Relaxed structures from a DFT study of CHNCHO adsorbed on Cu(111)

They can include metastable forms and reference structures, such as a clean host or a free molecule. Learned potentials proposed many of the starting structures, and made any amorphous part.

A slab (C2Cu64H2NO), relaxed in rev-vdW-DF2 with the first 32 atoms held:
70
Lattice="10.2041 0 0 -5.102 8.837 0 0 0 22.5" pbc="T T F"
Cu 1.276 0.736 6
Cu 3.826 0.736 6
Cu 6.378 0.736 6
Cu 8.929 0.736 6
Cu 0 2.946 6
Cu 2.551 2.946 6
Cu 5.102 2.946 6
Cu 7.653 2.946 6
Cu -1.276 5.155 6
Cu 1.275 5.155 6
Cu 3.826 5.155 6
Cu 6.378 5.155 6
Cu -2.551 7.364 6
Cu 0 7.364 6
Cu 2.551 7.364 6
Cu 5.102 7.364 6
Cu 0 0 8.083
Cu 2.551 0 8.083
Cu 5.102 0 8.083
Cu 7.653 0 8.083
Cu -1.276 2.209 8.083
Cu 1.275 2.209 8.083
Cu 3.826 2.209 8.083
Cu 6.378 2.209 8.083
Cu -2.551 4.418 8.083
Cu 0 4.418 8.083
Cu 2.551 4.418 8.083
Cu 5.102 4.418 8.083
Cu -3.827 6.628 8.083
Cu -1.276 6.628 8.083
Cu 1.276 6.628 8.083
Cu 3.826 6.628 8.083
Cu 5.069 1.483 10.137
Cu 7.626 1.487 10.137
Cu -1.312 3.699 10.136
Cu 1.241 3.699 10.148
Cu 3.803 3.695 10.138
Cu -0.033 5.909 10.142
Cu 2.52 5.908 10.143
Cu 1.246 8.119 10.136
Cu -0.01 1.483 10.171
Cu 2.514 1.494 10.155
Cu 6.348 3.714 10.166
Cu -2.609 5.921 10.194
Cu 5.081 5.899 10.17
Cu -3.865 8.131 10.162
Cu -1.321 8.114 10.152
Cu 3.816 8.106 10.167
Cu 3.816 0.777 12.205
Cu 6.344 0.751 12.203
Cu 8.881 0.764 12.198
Cu 5.049 2.934 12.185
Cu 7.628 2.941 12.198
Cu -0.049 3.001 12.209
Cu 2.518 3.02 12.195
Cu -1.305 5.175 12.187
Cu 1.225 5.191 12.219
Cu 3.75 5.154 12.188
Cu 5.011 7.326 12.221
Cu -2.543 7.433 12.229
Cu -0.027 7.385 12.203
Cu 2.492 7.384 12.203
Cu 1.256 0.881 12.297
Cu 6.32 5.084 12.309
C -3.392 8.67 13.847
N -4.034 7.471 13.862
O 6.22 5.294 14.515
H 2.339 0.056 14.728
C 6.347 6.49 14.807
H -3.594 6.815 15.834

A slab (C2Cu64H2NO), relaxed in rev-vdW-DF2 with the first 32 atoms held:
70
Lattice="10.2041 0 0 -5.102 8.837 0 0 0 22.5" pbc="T T F"
Cu 1.276 0.736 6
Cu 3.826 0.736 6
Cu 6.378 0.736 6
Cu 8.929 0.736 6
Cu 0 2.946 6
Cu 2.551 2.946 6
Cu 5.102 2.946 6
Cu 7.653 2.946 6
Cu -1.276 5.155 6
Cu 1.275 5.155 6
Cu 3.826 5.155 6
Cu 6.378 5.155 6
Cu -2.551 7.364 6
Cu 0 7.364 6
Cu 2.551 7.364 6
Cu 5.102 7.364 6
Cu 0 0 8.083
Cu 2.551 0 8.083
Cu 5.102 0 8.083
Cu 7.653 0 8.083
Cu -1.276 2.209 8.083
Cu 1.275 2.209 8.083
Cu 3.826 2.209 8.083
Cu 6.378 2.209 8.083
Cu -2.551 4.418 8.083
Cu 0 4.418 8.083
Cu 2.551 4.418 8.083
Cu 5.102 4.418 8.083
Cu -3.827 6.628 8.083
Cu -1.276 6.628 8.083
Cu 1.276 6.628 8.083
Cu 3.826 6.628 8.083
Cu 5.063 1.488 10.145
Cu 7.625 1.492 10.136
Cu -1.309 3.7 10.147
Cu 1.241 3.696 10.14
Cu 3.8 3.7 10.138
Cu 6.35 3.702 10.133
Cu -0.035 5.905 10.14
Cu 2.518 5.906 10.146
Cu -1.314 8.116 10.143
Cu 1.243 8.121 10.136
Cu -0.016 1.476 10.164
Cu 2.516 1.482 10.152
Cu -2.585 5.932 10.171
Cu 5.072 5.928 10.176
Cu -3.868 8.111 10.184
Cu 3.811 8.109 10.172
Cu 3.834 0.783 12.187
Cu 6.346 0.761 12.197
Cu 8.87 0.783 12.19
Cu -0.039 2.964 12.205
Cu 2.509 2.984 12.188
Cu 5.069 2.971 12.199
Cu 7.615 2.968 12.211
Cu 3.768 5.149 12.187
Cu 6.348 5.145 12.184
Cu -1.314 5.175 12.208
Cu 1.227 5.167 12.209
Cu -0.023 7.37 12.191
Cu 2.478 7.38 12.182
Cu 1.241 0.758 12.291
Cu -2.569 7.388 12.293
Cu 5.039 7.371 12.295
C -2.775 8.647 13.843
H 3.165 0.527 14.069
O 4.883 7.289 14.261
N -3.349 8.321 14.994
C 5.738 7.596 15.14
H 5.535 7.263 16.171

A slab (C2Cu64H2NO), relaxed in rev-vdW-DF2 with the first 32 atoms held:
70
Lattice="10.2041 0 0 -5.102 8.837 0 0 0 22.5" pbc="T T F"
Cu 1.276 0.736 6
Cu 3.826 0.736 6
Cu 6.378 0.736 6
Cu 8.929 0.736 6
Cu 0 2.946 6
Cu 2.551 2.946 6
Cu 5.102 2.946 6
Cu 7.653 2.946 6
Cu -1.276 5.155 6
Cu 1.275 5.155 6
Cu 3.826 5.155 6
Cu 6.378 5.155 6
Cu -2.551 7.364 6
Cu 0 7.364 6
Cu 2.551 7.364 6
Cu 5.102 7.364 6
Cu 0 0 8.083
Cu 2.551 0 8.083
Cu 5.102 0 8.083
Cu 7.653 0 8.083
Cu -1.276 2.209 8.083
Cu 1.275 2.209 8.083
Cu 3.826 2.209 8.083
Cu 6.378 2.209 8.083
Cu -2.551 4.418 8.083
Cu 0 4.418 8.083
Cu 2.551 4.418 8.083
Cu 5.102 4.418 8.083
Cu -3.827 6.628 8.083
Cu -1.276 6.628 8.083
Cu 1.276 6.628 8.083
Cu 3.826 6.628 8.083
Cu 2.521 1.495 10.145
Cu 5.072 1.494 10.149
Cu 7.626 1.49 10.148
Cu 6.348 3.698 10.145
Cu -2.586 5.906 10.137
Cu 5.07 5.904 10.136
Cu -3.858 8.12 10.14
Cu -1.306 8.114 10.148
Cu 3.8 8.118 10.141
Cu -0.022 1.496 10.15
Cu -1.276 3.691 10.168
Cu 1.252 3.711 10.172
Cu 3.771 3.685 10.175
Cu -0.02 5.91 10.156
Cu 2.51 5.907 10.165
Cu 1.244 8.119 10.158
Cu 1.231 0.707 12.197
Cu 3.807 0.742 12.203
Cu 6.348 0.774 12.215
Cu 8.891 0.758 12.21
Cu 5.07 2.965 12.212
Cu 7.621 2.97 12.205
Cu -1.351 5.191 12.169
Cu 3.815 5.187 12.185
Cu 6.337 5.172 12.212
Cu 1.23 5.303 12.237
Cu -2.597 7.384 12.205
Cu -0.053 7.427 12.232
Cu 2.537 7.431 12.199
Cu 5.065 7.376 12.209
Cu -0.019 2.906 12.273
Cu 2.536 2.901 12.289
C 1.422 3.188 13.872
N 1.06 4.472 14.003
H 1.344 2.555 14.776
C 0.526 5.006 15.18
O 0.052 6.124 15.239
H 0.567 4.313 16.054

A slab (C2Cu64H2NO), relaxed in rev-vdW-DF2 with the first 32 atoms held:
70
Lattice="10.2041 0 0 -5.102 8.837 0 0 0 22.5" pbc="T T F"
Cu 1.276 0.736 6
Cu 3.826 0.736 6
Cu 6.378 0.736 6
Cu 8.929 0.736 6
Cu 0 2.946 6
Cu 2.551 2.946 6
Cu 5.102 2.946 6
Cu 7.653 2.946 6
Cu -1.276 5.155 6
Cu 1.275 5.155 6
Cu 3.826 5.155 6
Cu 6.378 5.155 6
Cu -2.551 7.364 6
Cu 0 7.364 6
Cu 2.551 7.364 6
Cu 5.102 7.364 6
Cu 0 0 8.083
Cu 2.551 0 8.083
Cu 5.102 0 8.083
Cu 7.653 0 8.083
Cu -1.276 2.209 8.083
Cu 1.275 2.209 8.083
Cu 3.826 2.209 8.083
Cu 6.378 2.209 8.083
Cu -2.551 4.418 8.083
Cu 0 4.418 8.083
Cu 2.551 4.418 8.083
Cu 5.102 4.418 8.083
Cu -3.827 6.628 8.083
Cu -1.276 6.628 8.083
Cu 1.276 6.628 8.083
Cu 3.826 6.628 8.083
Cu -0.033 1.485 10.14
Cu 2.522 1.49 10.14
Cu -1.306 3.696 10.14
Cu 1.252 3.695 10.136
Cu 3.804 3.7 10.135
Cu 6.345 3.701 10.145
Cu -2.589 5.903 10.144
Cu -0.03 5.902 10.141
Cu -3.87 8.113 10.15
Cu -1.311 8.119 10.138
Cu 5.095 1.485 10.169
Cu 7.634 1.468 10.178
Cu 2.522 5.922 10.163
Cu 5.066 5.934 10.181
Cu 1.243 8.124 10.16
Cu 3.792 8.114 10.168
Cu 1.281 0.794 12.179
Cu 3.788 0.757 12.193
Cu -0.036 2.985 12.194
Cu 2.523 2.973 12.205
Cu 5.066 2.971 12.218
Cu 7.619 2.977 12.196
Cu 1.223 5.146 12.192
Cu -1.326 5.163 12.209
Cu 3.786 5.152 12.204
Cu 6.331 5.177 12.215
Cu 2.471 7.332 12.207
Cu -2.588 7.37 12.192
Cu -0.092 7.352 12.171
Cu 6.342 0.785 12.268
Cu 8.954 0.774 12.252
Cu 5.057 7.378 12.334
O 1.91 8.336 13.931
C 4.827 8.657 13.865
H 0.651 0.347 14.187
C 2.732 8.235 14.928
N 4.016 8.515 14.916
H 2.307 7.905 15.888

A slab (C2Cu64H2NO), relaxed in rev-vdW-DF2 with the first 32 atoms held:
70
Lattice="10.2041 0 0 -5.102 8.837 0 0 0 22.5" pbc="T T F"
Cu 1.276 0.736 6
Cu 3.826 0.736 6
Cu 6.378 0.736 6
Cu 8.929 0.736 6
Cu 0 2.946 6
Cu 2.551 2.946 6
Cu 5.102 2.946 6
Cu 7.653 2.946 6
Cu -1.276 5.155 6
Cu 1.275 5.155 6
Cu 3.826 5.155 6
Cu 6.378 5.155 6
Cu -2.551 7.364 6
Cu 0 7.364 6
Cu 2.551 7.364 6
Cu 5.102 7.364 6
Cu 0 0 8.083
Cu 2.551 0 8.083
Cu 5.102 0 8.083
Cu 7.653 0 8.083
Cu -1.276 2.209 8.083
Cu 1.275 2.209 8.083
Cu 3.826 2.209 8.083
Cu 6.378 2.209 8.083
Cu -2.551 4.418 8.083
Cu 0 4.418 8.083
Cu 2.551 4.418 8.083
Cu 5.102 4.418 8.083
Cu -3.827 6.628 8.083
Cu -1.276 6.628 8.083
Cu 1.276 6.628 8.083
Cu 3.826 6.628 8.083
Cu -0.032 1.48 10.146
Cu 7.612 1.484 10.14
Cu -1.314 3.697 10.143
Cu 1.245 3.696 10.146
Cu -2.562 5.928 10.131
Cu -0.012 5.915 10.138
Cu 5.064 5.898 10.138
Cu 1.235 8.124 10.148
Cu 3.787 8.116 10.13
Cu 2.526 1.49 10.155
Cu 5.059 1.515 10.192
Cu 3.807 3.694 10.169
Cu 6.332 3.693 10.152
Cu 2.543 5.891 10.172
Cu -3.828 8.102 10.178
Cu -1.323 8.104 10.194
Cu 6.46 5.229 12.08
Cu 5.031 7.426 12.135
Cu 3.771 0.739 12.214
Cu 1.221 0.763 12.211
Cu 6.327 0.76 12.22
Cu 8.872 0.753 12.21
Cu 2.46 2.939 12.203
Cu 7.625 2.938 12.181
Cu -0.05 2.957 12.21
Cu -1.251 5.173 12.174
Cu 1.239 5.173 12.221
Cu -0.028 7.385 12.22
Cu 2.505 7.377 12.203
Cu 3.752 5.125 12.307
Cu 5.005 2.936 12.395
Cu -2.587 7.406 12.444
C 4.852 4.222 13.901
N 5.842 5.148 13.895
O -3.166 6.957 14.566
C 6.261 6.018 14.845
H 4.33 4.052 14.861
H 5.893 5.877 15.88
